Relaxed crystal structures

InI (Pnma), relaxed in HSE06+D3:
{"group": "Pnma", "cell": {"a": 9.02, "b": 4.599, "c": 6.632}, "sites": [["In", "4c", 0.0459, 0.25, 0.6732], ["I", "4c", 0.1787, 0.25, 0.1175]]}

CuI (Pnma), relaxed in HSE06+D3:
{"group": "Pnma", "cell": {"a": 6.849, "b": 4.223, "c": 6.923}, "sites": [["Cu", "4c", 0.6009, 0.25, 0.5678], ["I", "4c", 0.2212, 0.25, 0.569]]}

CuBr (Pnma), relaxed in HSE06+D3:
{"group": "Pnma", "cell": {"a": 6.413, "b": 4.053, "c": 6.504}, "sites": [["Cu", "4c", 0.6071, 0.25, 0.5799], ["Br", "4c", 0.2237, 0.25, 0.5575]]}

AgI (Pnma), relaxed in HSE06+D3:
{"group": "Pnma", "cell": {"a": 7.11, "b": 4.86, "c": 6.635}, "sites": [["Ag", "4c", 0.5947, 0.25, 0.5865], ["I", "4c", 0.2059, 0.25, 0.495]]}

CuI (Pnma), relaxed in r2SCAN:
{"group": "Pnma", "cell": {"a": 7.076, "b": 4.217, "c": 7.2}, "sites": [["Cu", "4c", 0.5967, 0.25, 0.5508], ["I", "4c", 0.2317, 0.25, 0.5917]]}

AuI (Cmcm), relaxed in HSE06+D3:
{"group": "Cmcm", "cell": {"a": 6.76, "b": 4.941, "c": 7.505}, "sites": [["Au", "4a", 0, 0, 0], ["I", "4c", 0, 0.3553, 0.25]]}

CuI (F-43m), relaxed in HSE06+D3:
{"group": "F-43m", "cell": {"a": 5.964}, "sites": [["Cu", "4a", 0, 0, 0], ["I", "4c", 0.25, 0.25, 0.25]]}
